Relaxed structures from a DFT study of Ti on C's site at the coherent twin boundary on (111) in C (Fd-3m)

They can include metastable forms and reference structures, such as a clean host or a free molecule. Learned potentials proposed many of the starting structures, and made any amorphous part.

A guest at one site (C431Ti), relaxed in r2SCAN:
432
Lattice="7.5515 -4.3599 0 0 8.7197 0 0 0 37.0507" pbc="T T T"
C 3.787 -2.186 1.516
C 6.285 -2.132 1.528
Ti 0 0 1.481
C 2.563 -0.017 1.528
C 5.035 0 1.518
C 6.256 2.149 1.528
C 1.268 2.228 1.528
C 3.766 2.174 1.516
C 4.989 4.343 1.528
C 0.001 4.372 1.516
C 2.518 4.36 1.518
C 1.296 6.508 1.528
C 5.035 -2.907 2.04
C 3.813 -0.731 2.032
C 6.279 -0.693 2.032
C 5.012 1.424 2.032
C 2.517 1.453 2.04
C 3.74 3.628 2.032
C 1.273 3.667 2.032
C 0.001 5.813 2.04
C 2.54 5.784 2.032
C 1.489 -0.859 2.138
C 0.001 1.718 2.138
C 6.063 3.5 2.138
C 5.034 -2.906 3.586
C 1.297 -0.749 3.618
C 3.786 -0.73 3.591
C 6.292 -0.717 3.591
C 5.027 1.446 3.591
C 0.001 1.497 3.618
C 2.519 1.454 3.586
C 1.261 3.643 3.591
C 3.767 3.63 3.591
C 6.255 3.611 3.618
C 0.001 5.812 3.586
C 2.526 5.806 3.591
C 6.286 -3.629 4.104
C 2.539 -1.466 4.138
C 5.039 -1.452 4.104
C 1.266 0.731 4.104
C 3.776 0.722 4.104
C 6.29 0.729 4.104
C 0.001 2.931 4.138
C 2.514 2.908 4.104
C 5.013 2.894 4.138
C 1.262 5.089 4.104
C 3.777 5.082 4.104
C 0.001 7.258 4.104
C 6.292 -3.632 5.645
C 5.037 -1.454 5.648
C 1.261 0.727 5.645
C 3.775 0.724 5.648
C 6.293 0.729 5.648
C 2.515 2.906 5.648
C 1.26 5.089 5.648
C 3.778 5.084 5.648
C 0.001 7.264 5.645
C 2.531 -1.461 5.663
C 0.001 2.922 5.663
C 5.021 2.899 5.663
C 3.783 -2.184 6.17
C 6.294 -2.177 6.163
C 0.001 0 6.156
C 2.52 -0.002 6.163
C 5.035 0 6.161
C 1.259 2.183 6.163
C 3.77 2.176 6.17
C 6.291 2.179 6.163
C 0.001 4.367 6.17
C 2.518 4.36 6.161
C 5.033 4.358 6.163
C 1.262 6.539 6.163
C 3.78 -2.182 7.704
C 6.293 -2.18 7.701
C 0.001 0 7.697
C 2.518 0 7.701
C 5.035 0 7.7
C 1.259 2.18 7.701
C 3.772 2.177 7.704
C 6.293 2.18 7.701
C 0.001 4.364 7.704
C 2.518 4.36 7.7
C 5.035 4.36 7.701
C 1.259 6.539 7.701
C 5.036 -2.908 8.22
C 1.259 -0.727 8.215
C 3.777 -0.727 8.217
C 6.294 -0.726 8.217
C 0.001 1.453 8.215
C 2.516 1.452 8.22
C 5.034 1.453 8.217
C 1.259 3.634 8.217
C 3.775 3.632 8.217
C 6.293 3.633 8.215
C 0.001 5.815 8.22
C 2.519 5.813 8.217
C 5.036 -2.907 9.781
C 1.259 -0.727 9.779
C 3.776 -0.727 9.78
C 6.293 -0.727 9.78
C 0.001 1.453 9.779
C 2.517 1.453 9.781
C 5.035 1.453 9.78
C 1.259 3.633 9.78
C 3.776 3.633 9.78
C 6.294 3.633 9.779
C 0.001 5.814 9.781
C 2.518 5.813 9.78
C 3.776 -2.18 10.296
C 6.294 -2.18 10.296
C 0.001 0 10.295
C 2.517 0 10.296
C 5.035 0 10.296
C 1.259 2.18 10.296
C 3.776 2.18 10.296
C 6.293 2.18 10.296
C 0.001 4.36 10.296
C 2.518 4.36 10.296
C 5.035 4.359 10.296
C 1.259 6.54 10.296
C 3.776 -2.18 11.833
C 6.294 -2.18 11.833
C 0 0 11.833
C 2.518 0 11.833
C 5.035 0 11.833
C 1.259 2.18 11.833
C 3.776 2.18 11.833
C 6.293 2.18 11.833
C 0.001 4.36 11.833
C 2.518 4.36 11.833
C 5.035 4.359 11.833
C 1.259 6.54 11.833
C 6.293 -3.633 12.346
C 2.518 -1.453 12.346
C 5.035 -1.453 12.346
C 1.259 0.726 12.346
C 3.776 0.726 12.346
C 6.293 0.727 12.346
C 0 2.906 12.346
C 2.518 2.906 12.346
C 5.035 2.906 12.346
C 1.259 5.086 12.346
C 3.776 5.086 12.346
C 0 7.266 12.346
C 6.293 -3.633 13.884
C 2.518 -1.453 13.885
C 5.035 -1.453 13.884
C 1.259 0.726 13.884
C 3.776 0.726 13.884
C 6.293 0.726 13.884
C 0 2.906 13.885
C 2.518 2.906 13.884
C 5.035 2.906 13.885
C 1.259 5.086 13.884
C 3.776 5.086 13.884
C 0 7.266 13.884
C 5.035 -2.907 14.397
C 1.259 -0.727 14.397
C 3.776 -0.727 14.397
C 6.293 -0.727 14.397
C 0 1.453 14.397
C 2.518 1.453 14.397
C 5.035 1.453 14.397
C 1.259 3.633 14.397
C 3.776 3.633 14.397
C 6.293 3.633 14.397
C 0 5.813 14.397
C 2.518 5.813 14.397
C 5.035 -2.907 15.936
C 1.259 -0.727 15.936
C 3.776 -0.727 15.936
C 6.293 -0.727 15.936
C 0 1.453 15.936
C 2.518 1.453 15.936
C 5.035 1.453 15.936
C 1.259 3.633 15.936
C 3.776 3.633 15.936
C 6.293 3.633 15.936
C 0 5.813 15.936
C 2.518 5.813 15.936
C 3.776 -2.18 16.448
C 6.293 -2.18 16.448
C 0 0 16.448
C 2.518 0 16.448
C 5.035 0 16.448
C 1.259 2.18 16.448
C 3.776 2.18 16.448
C 6.293 2.18 16.448
C 0 4.36 16.448
C 2.518 4.36 16.448
C 5.035 4.36 16.448
C 1.259 6.54 16.448
C 3.776 -2.18 17.987
C 6.293 -2.18 17.987
C 0 0 17.987
C 2.518 0 17.987
C 5.035 0 17.987
C 1.259 2.18 17.987
C 3.776 2.18 17.987
C 6.293 2.18 17.987
C 0 4.36 17.987
C 2.518 4.36 17.987
C 5.035 4.36 17.987
C 1.259 6.54 17.987
C 6.293 -3.633 18.499
C 2.518 -1.453 18.499
C 5.035 -1.453 18.499
C 1.259 0.726 18.499
C 3.776 0.726 18.499
C 6.293 0.726 18.499
C 0 2.906 18.499
C 2.518 2.906 18.499
C 5.035 2.906 18.499
C 1.259 5.086 18.499
C 3.776 5.086 18.499
C 0 7.266 18.499
C 6.293 -3.633 20.038
C 2.518 -1.453 20.038
C 5.035 -1.453 20.038
C 1.259 0.726 20.038
C 3.776 0.726 20.038
C 6.293 0.726 20.038
C 0 2.906 20.038
C 2.518 2.906 20.038
C 5.035 2.906 20.038
C 1.259 5.086 20.038
C 3.776 5.086 20.038
C 0 7.266 20.038
C 5.035 -2.907 20.551
C 1.259 -0.727 20.551
C 3.776 -0.727 20.551
C 6.293 -0.727 20.551
C 0 1.453 20.551
C 2.518 1.453 20.551
C 5.035 1.453 20.551
C 1.259 3.633 20.551
C 3.776 3.633 20.551
C 6.293 3.633 20.551
C 0 5.813 20.551
C 2.518 5.813 20.551
C 5.035 -2.907 22.089
C 1.259 -0.727 22.089
C 3.776 -0.727 22.089
C 6.293 -0.727 22.089
C 0 1.453 22.089
C 2.518 1.453 22.089
C 5.035 1.453 22.089
C 1.259 3.633 22.089
C 3.776 3.633 22.089
C 6.293 3.633 22.089
C 0 5.813 22.089
C 2.518 5.813 22.089
C 3.776 -2.18 22.602
C 6.293 -2.18 22.602
C 0 0 22.602
C 2.518 0 22.602
C 5.035 0 22.602
C 1.259 2.18 22.602
C 3.776 2.18 22.602
C 6.293 2.18 22.602
C 0 4.36 22.602
C 2.518 4.36 22.602
C 5.035 4.36 22.602
C 1.259 6.54 22.602
C 3.776 -2.18 24.14
C 6.293 -2.18 24.14
C 0 0 24.14
C 2.518 0 24.14
C 5.035 0 24.14
C 1.259 2.18 24.14
C 3.776 2.18 24.14
C 6.293 2.18 24.14
C 0 4.36 24.14
C 2.518 4.36 24.14
C 5.035 4.36 24.14
C 1.259 6.54 24.14
C 6.293 -3.633 24.653
C 2.518 -1.453 24.653
C 5.035 -1.453 24.653
C 1.259 0.726 24.653
C 3.776 0.726 24.653
C 6.293 0.726 24.653
C 0 2.906 24.653
C 2.518 2.906 24.653
C 5.035 2.906 24.653
C 1.259 5.086 24.653
C 3.776 5.086 24.653
C 0 7.266 24.653
C 6.293 -3.633 26.19
C 2.518 -1.453 26.19
C 5.035 -1.453 26.19
C 1.259 0.726 26.19
C 3.776 0.726 26.19
C 6.293 0.726 26.19
C 0.001 2.906 26.19
C 2.518 2.906 26.19
C 5.035 2.906 26.19
C 1.259 5.086 26.19
C 3.776 5.086 26.19
C 0.001 7.266 26.19
C 5.035 -2.907 26.706
C 1.259 -0.727 26.706
C 3.776 -0.727 26.706
C 6.293 -0.727 26.706
C 0.001 1.453 26.706
C 2.518 1.453 26.706
C 5.035 1.453 26.706
C 1.259 3.633 26.706
C 3.776 3.633 26.706
C 6.294 3.633 26.706
C 0.001 5.813 26.706
C 2.518 5.813 26.706
C 5.035 -2.907 28.269
C 1.259 -0.727 28.269
C 3.776 -0.727 28.269
C 6.293 -0.727 28.269
C 0.001 1.453 28.269
C 2.518 1.453 28.269
C 5.035 1.453 28.269
C 1.259 3.633 28.269
C 3.776 3.633 28.269
C 6.294 3.633 28.269
C 0.001 5.813 28.269
C 2.517 5.813 28.269
C 6.293 -3.633 28.786
C 2.517 -1.453 28.785
C 5.035 -1.453 28.785
C 1.259 0.727 28.786
C 3.777 0.727 28.785
C 6.293 0.726 28.785
C 0.001 2.906 28.785
C 2.518 2.907 28.785
C 5.035 2.907 28.785
C 1.259 5.086 28.785
C 3.776 5.086 28.785
C 0.001 7.266 28.786
C 6.293 -3.633 30.323
C 2.517 -1.453 30.321
C 5.034 -1.453 30.323
C 1.259 0.727 30.323
C 3.777 0.727 30.323
C 6.293 0.726 30.323
C 0.001 2.906 30.321
C 2.518 2.907 30.323
C 5.035 2.907 30.321
C 1.259 5.085 30.323
C 3.775 5.087 30.323
C 0.001 7.266 30.323
C 3.774 -2.179 30.834
C 6.293 -2.179 30.835
C 0.001 0 30.836
C 2.519 0 30.835
C 5.035 0 30.837
C 1.26 2.181 30.835
C 3.778 2.181 30.834
C 6.293 2.179 30.835
C 0.001 4.357 30.834
C 2.518 4.36 30.837
C 5.034 4.36 30.835
C 1.259 6.539 30.835
C 3.773 -2.178 32.372
C 6.291 -2.178 32.373
C 0.001 0 32.376
C 2.52 0.001 32.373
C 5.035 0 32.377
C 1.261 2.181 32.373
C 3.78 2.182 32.372
C 6.293 2.177 32.373
C 0.001 4.356 32.372
C 2.518 4.36 32.377
C 5.032 4.361 32.373
C 1.26 6.537 32.373
C 5.027 -2.902 32.88
C 1.262 -0.729 32.885
C 3.776 -0.726 32.89
C 6.293 -0.727 32.89
C 0.001 1.457 32.885
C 2.525 1.458 32.88
C 5.035 1.453 32.89
C 1.26 3.633 32.89
C 3.776 3.634 32.89
C 6.29 3.631 32.885
C 0.001 5.804 32.88
C 2.517 5.813 32.89
C 5.023 -2.9 34.413
C 1.265 -0.73 34.42
C 3.777 -0.726 34.434
C 6.292 -0.727 34.434
C 0.001 1.46 34.42
C 2.529 1.46 34.413
C 5.035 1.452 34.434
C 1.26 3.633 34.434
C 3.776 3.634 34.434
C 6.287 3.629 34.42
C 0.001 5.8 34.413
C 2.517 5.812 34.434
C 6.268 -3.619 34.91
C 2.52 -1.455 34.947
C 5.033 -1.452 34.946
C 1.285 0.741 34.91
C 3.778 0.727 34.946
C 6.293 0.725 34.946
C 0.001 2.91 34.947
C 2.519 2.908 34.946
C 5.032 2.905 34.947
C 1.259 5.084 34.946
C 3.775 5.087 34.946
C 0.001 7.237 34.91
C 6.28 -3.625 36.437
C 1.273 0.735 36.437
C 0.001 7.25 36.437
C 2.523 -1.456 36.496
C 5.037 -1.453 36.496
C 3.776 0.725 36.496
C 6.292 0.728 36.496
C 0.001 2.912 36.496
C 2.516 2.907 36.496
C 5.03 2.904 36.496
C 1.26 5.088 36.496
C 3.777 5.085 36.496
C 0.001 0 36.699
C 3.783 -2.184 37.016
C 6.298 -2.173 37.009
C 2.521 -0.008 37.009
C 5.035 0 37.014
C 1.255 2.187 37.009
C 3.77 2.176 37.016
C 6.285 2.18 37.009
C 0.001 4.367 37.016
C 2.518 4.36 37.014
C 5.031 4.352 37.009
C 1.267 6.54 37.009

A guest at one site (C431Ti), relaxed in r2SCAN:
432
Lattice="7.5515 -4.3599 0 0 8.7197 0 0 0 37.0507" pbc="T T T"
Ti 0 0 0.004
C 3.77 -2.176 1.52
C 6.285 -2.181 1.527
C 2.521 0.007 1.527
C 5.035 0 1.522
C 1.267 2.179 1.527
C 3.782 2.183 1.52
C 6.298 2.173 1.527
C 0.001 4.353 1.52
C 2.518 4.36 1.522
C 5.031 4.367 1.527
C 1.255 6.533 1.527
C 0 0 1.837
C 5.03 -2.904 2.04
C 3.776 -0.725 2.04
C 6.292 -0.728 2.04
C 2.523 1.456 2.04
C 5.037 1.453 2.04
C 1.26 3.632 2.04
C 3.777 3.635 2.04
C 0.001 5.807 2.04
C 2.516 5.813 2.04
C 1.273 -0.735 2.099
C 0 1.469 2.099
C 6.279 3.625 2.099
C 5.032 -2.905 3.589
C 1.284 -0.741 3.626
C 3.778 -0.727 3.589
C 6.293 -0.725 3.589
C 0 1.483 3.626
C 2.52 1.455 3.589
C 5.033 1.452 3.589
C 1.259 3.635 3.589
C 3.774 3.633 3.589
C 6.268 3.619 3.626
C 0 5.81 3.589
C 2.519 5.812 3.589
C 6.287 -3.63 4.116
C 2.529 -1.46 4.123
C 5.035 -1.452 4.102
C 1.265 0.73 4.116
C 3.777 0.726 4.102
C 6.292 0.727 4.102
C 0 2.92 4.123
C 2.517 2.908 4.102
C 5.023 2.9 4.123
C 1.26 5.086 4.102
C 3.776 5.086 4.102
C 0.001 7.259 4.116
C 5.035 -1.453 5.646
C 3.776 0.726 5.646
C 6.293 0.727 5.646
C 2.517 2.907 5.646
C 1.26 5.087 5.646
C 3.776 5.086 5.646
C 6.29 -3.632 5.651
C 2.525 -1.458 5.655
C 1.262 0.728 5.651
C 0 2.915 5.655
C 5.027 2.902 5.655
C 0 7.263 5.651
C 3.779 -2.182 6.164
C 6.293 -2.177 6.163
C 0 0 6.16
C 2.52 -0.001 6.163
C 5.035 0 6.159
C 1.259 2.183 6.163
C 3.773 2.178 6.164
C 6.291 2.178 6.163
C 0 4.364 6.164
C 2.518 4.36 6.159
C 5.032 4.359 6.163
C 1.261 6.538 6.163
C 3.778 -2.181 7.7
C 6.293 -2.179 7.7
C 0 0 7.698
C 2.519 0 7.7
C 5.035 0 7.698
C 1.259 2.181 7.7
C 3.774 2.179 7.7
C 6.293 2.179 7.7
C 0 4.362 7.7
C 2.518 4.36 7.698
C 5.034 4.36 7.7
C 1.26 6.539 7.7
C 5.035 -2.907 8.217
C 1.259 -0.727 8.215
C 3.777 -0.727 8.216
C 6.293 -0.726 8.216
C 0 1.454 8.215
C 2.517 1.453 8.217
C 5.034 1.453 8.216
C 1.259 3.634 8.216
C 3.775 3.633 8.216
C 6.293 3.633 8.215
C 0 5.814 8.217
C 2.518 5.813 8.216
C 5.035 -2.907 9.779
C 1.259 -0.727 9.778
C 3.777 -0.727 9.778
C 6.293 -0.726 9.778
C 0 1.453 9.778
C 2.517 1.453 9.779
C 5.034 1.453 9.778
C 1.259 3.634 9.778
C 3.776 3.633 9.778
C 6.293 3.633 9.778
C 0 5.814 9.779
C 2.518 5.813 9.778
C 3.776 -2.18 10.295
C 6.293 -2.18 10.295
C 0 0 10.294
C 2.518 0 10.294
C 5.035 0 10.295
C 1.259 2.18 10.295
C 3.776 2.18 10.295
C 6.293 2.18 10.295
C 0 4.36 10.295
C 2.518 4.36 10.295
C 5.035 4.36 10.295
C 1.259 6.54 10.295
C 3.776 -2.18 11.832
C 6.293 -2.18 11.832
C 0 0 11.831
C 2.518 0 11.832
C 5.035 0 11.832
C 1.259 2.18 11.832
C 3.776 2.18 11.832
C 6.293 2.18 11.832
C 0 4.36 11.832
C 2.518 4.36 11.832
C 5.035 4.36 11.832
C 1.259 6.54 11.832
C 6.293 -3.633 12.344
C 2.518 -1.453 12.345
C 5.035 -1.453 12.345
C 1.259 0.727 12.344
C 3.776 0.727 12.345
C 6.293 0.727 12.345
C 0 2.907 12.345
C 2.518 2.907 12.345
C 5.035 2.907 12.345
C 1.259 5.087 12.345
C 3.776 5.086 12.345
C 0 7.266 12.344
C 6.293 -3.633 13.883
C 2.518 -1.453 13.883
C 5.035 -1.453 13.883
C 1.259 0.727 13.883
C 3.776 0.727 13.883
C 6.293 0.727 13.883
C 0 2.907 13.883
C 2.518 2.907 13.883
C 5.035 2.907 13.883
C 1.259 5.087 13.883
C 3.776 5.087 13.883
C 0 7.266 13.883
C 5.035 -2.907 14.395
C 1.259 -0.727 14.395
C 3.776 -0.727 14.396
C 6.293 -0.727 14.396
C 0 1.453 14.395
C 2.518 1.453 14.395
C 5.035 1.453 14.396
C 1.259 3.633 14.396
C 3.776 3.633 14.396
C 6.293 3.633 14.395
C 0 5.813 14.395
C 2.518 5.813 14.396
C 5.035 -2.907 15.934
C 1.259 -0.727 15.934
C 3.776 -0.727 15.934
C 6.293 -0.727 15.934
C 0 1.453 15.934
C 2.518 1.453 15.934
C 5.035 1.453 15.934
C 1.259 3.633 15.934
C 3.776 3.633 15.934
C 6.293 3.633 15.934
C 0 5.813 15.934
C 2.518 5.813 15.934
C 3.776 -2.18 16.447
C 6.293 -2.18 16.447
C 0 0 16.447
C 2.518 0 16.447
C 5.035 0 16.447
C 1.259 2.18 16.447
C 3.776 2.18 16.447
C 6.293 2.18 16.447
C 0 4.36 16.447
C 2.518 4.36 16.447
C 5.035 4.36 16.447
C 1.259 6.54 16.447
C 3.776 -2.18 17.985
C 6.293 -2.18 17.985
C 0 0 17.985
C 2.518 0 17.985
C 5.035 0 17.985
C 1.259 2.18 17.985
C 3.776 2.18 17.985
C 6.293 2.18 17.985
C 0 4.36 17.985
C 2.518 4.36 17.985
C 5.035 4.36 17.985
C 1.259 6.54 17.985
C 6.293 -3.633 18.498
C 2.518 -1.453 18.498
C 5.035 -1.453 18.498
C 1.259 0.727 18.498
C 3.776 0.727 18.498
C 6.293 0.727 18.498
C 0 2.907 18.498
C 2.518 2.907 18.498
C 5.035 2.907 18.498
C 1.259 5.087 18.498
C 3.776 5.087 18.498
C 0 7.266 18.498
C 6.293 -3.633 20.036
C 2.518 -1.453 20.036
C 5.035 -1.453 20.036
C 1.259 0.727 20.036
C 3.776 0.727 20.036
C 6.293 0.727 20.036
C 0 2.907 20.036
C 2.518 2.907 20.036
C 5.035 2.907 20.036
C 1.259 5.087 20.036
C 3.776 5.087 20.036
C 0 7.266 20.036
C 5.035 -2.907 20.549
C 1.259 -0.727 20.549
C 3.776 -0.727 20.549
C 6.293 -0.727 20.549
C 0 1.453 20.549
C 2.518 1.453 20.549
C 5.035 1.453 20.549
C 1.259 3.633 20.549
C 3.776 3.633 20.549
C 6.293 3.633 20.549
C 0 5.813 20.549
C 2.518 5.813 20.549
C 5.035 -2.907 22.087
C 1.259 -0.727 22.087
C 3.776 -0.727 22.087
C 6.293 -0.727 22.087
C 0 1.453 22.087
C 2.518 1.453 22.087
C 5.035 1.453 22.087
C 1.259 3.633 22.087
C 3.776 3.633 22.087
C 6.293 3.633 22.087
C 0 5.813 22.087
C 2.518 5.813 22.087
C 3.776 -2.18 22.6
C 6.293 -2.18 22.6
C 0 0 22.6
C 2.518 0 22.6
C 5.035 0 22.6
C 1.259 2.18 22.6
C 3.776 2.18 22.6
C 6.293 2.18 22.6
C 0 4.36 22.6
C 2.518 4.36 22.6
C 5.035 4.36 22.6
C 1.259 6.54 22.6
C 3.776 -2.18 24.138
C 6.293 -2.18 24.138
C 0 0 24.138
C 2.518 0 24.138
C 5.035 0 24.138
C 1.259 2.18 24.138
C 3.776 2.18 24.138
C 6.293 2.18 24.138
C 0 4.36 24.138
C 2.518 4.36 24.138
C 5.035 4.36 24.138
C 1.259 6.54 24.138
C 6.293 -3.633 24.651
C 2.517 -1.453 24.651
C 5.035 -1.453 24.651
C 1.259 0.727 24.651
C 3.776 0.727 24.651
C 6.293 0.727 24.651
C 0 2.907 24.651
C 2.518 2.907 24.651
C 5.035 2.907 24.651
C 1.259 5.087 24.651
C 3.776 5.087 24.651
C 0 7.266 24.651
C 6.293 -3.633 26.188
C 2.517 -1.453 26.188
C 5.035 -1.453 26.188
C 1.259 0.727 26.188
C 3.776 0.727 26.188
C 6.293 0.727 26.188
C 0 2.907 26.188
C 2.518 2.907 26.188
C 5.035 2.907 26.188
C 1.259 5.087 26.188
C 3.776 5.087 26.188
C 0 7.266 26.188
C 5.035 -2.907 26.705
C 1.259 -0.726 26.705
C 3.776 -0.727 26.705
C 6.293 -0.727 26.705
C 0 1.453 26.705
C 2.517 1.453 26.705
C 5.035 1.453 26.705
C 1.259 3.633 26.705
C 3.776 3.633 26.705
C 6.293 3.633 26.705
C 0 5.813 26.705
C 2.517 5.813 26.705
C 5.035 -2.907 28.268
C 1.259 -0.726 28.267
C 3.776 -0.726 28.267
C 6.293 -0.727 28.267
C 0 1.453 28.267
C 2.518 1.453 28.268
C 5.035 1.453 28.267
C 1.259 3.633 28.267
C 3.776 3.633 28.267
C 6.294 3.633 28.267
C 0 5.813 28.268
C 2.517 5.813 28.267
C 6.294 -3.633 28.784
C 2.517 -1.453 28.783
C 5.035 -1.453 28.784
C 1.259 0.727 28.784
C 3.776 0.727 28.784
C 6.293 0.726 28.784
C 0 2.906 28.783
C 2.518 2.907 28.784
C 5.036 2.907 28.783
C 1.259 5.086 28.784
C 3.776 5.087 28.784
C 0 7.267 28.784
C 6.293 -3.633 30.323
C 2.516 -1.452 30.318
C 5.034 -1.453 30.321
C 1.259 0.727 30.323
C 3.777 0.727 30.321
C 6.293 0.726 30.321
C 0 2.905 30.318
C 2.518 2.907 30.321
C 5.036 2.907 30.318
C 1.259 5.085 30.321
C 3.775 5.087 30.321
C 0 7.267 30.323
C 3.772 -2.178 30.831
C 6.293 -2.18 30.834
C 0 0 30.838
C 2.518 0 30.834
C 5.035 0 30.835
C 1.259 2.18 30.834
C 3.78 2.182 30.831
C 6.293 2.18 30.834
C 0 4.355 30.831
C 2.518 4.36 30.835
C 5.035 4.36 30.834
C 1.259 6.54 30.834
C 3.77 -2.176 32.366
C 6.29 -2.179 32.372
C 0 0 32.38
C 2.52 0.002 32.372
C 5.035 0 32.375
C 1.262 2.181 32.372
C 3.783 2.184 32.366
C 6.294 2.177 32.372
C 0 4.352 32.366
C 2.518 4.36 32.375
C 5.032 4.362 32.372
C 1.259 6.537 32.372
C 5.021 -2.899 32.873
C 1.261 -0.728 32.89
C 3.775 -0.725 32.888
C 6.292 -0.729 32.888
C 0 1.455 32.89
C 2.531 1.461 32.873
C 5.037 1.454 32.888
C 1.26 3.631 32.888
C 3.778 3.635 32.888
C 6.292 3.632 32.89
C 0 5.798 32.873
C 2.515 5.814 32.888
C 5.013 -2.894 34.398
C 1.266 -0.731 34.432
C 3.776 -0.723 34.432
C 6.29 -0.729 34.432
C 0 1.461 34.432
C 2.539 1.466 34.398
C 5.038 1.452 34.432
C 1.262 3.631 34.432
C 3.777 3.637 34.432
C 6.286 3.629 34.432
C 0 5.788 34.398
C 2.514 5.811 34.432
C 6.255 -3.611 34.918
C 2.519 -1.454 34.95
C 5.027 -1.447 34.945
C 1.297 0.749 34.918
C 3.786 0.73 34.945
C 6.292 0.716 34.945
C 0 2.908 34.95
C 2.526 2.913 34.945
C 5.034 2.906 34.95
C 1.261 5.076 34.945
C 3.767 5.09 34.945
C 0.001 7.222 34.918
C 6.063 -3.5 36.398
C 1.489 0.859 36.398
C 0.001 7.001 36.398
C 2.517 -1.453 36.496
C 5.012 -1.424 36.504
C 3.813 0.731 36.504
C 6.279 0.693 36.504
C 0 2.906 36.496
C 2.54 2.936 36.504
C 5.035 2.907 36.496
C 1.273 5.052 36.504
C 3.74 5.091 36.504
C 3.766 -2.174 37.02
C 6.256 -2.149 37.008
C 2.563 0.017 37.008
C 5.035 0 37.018
C 6.285 2.132 37.008
C 1.296 2.211 37.008
C 3.787 2.186 37.02
C 0.001 4.348 37.02
C 2.518 4.36 37.018
C 4.989 4.376 37.008
C 1.268 6.492 37.008
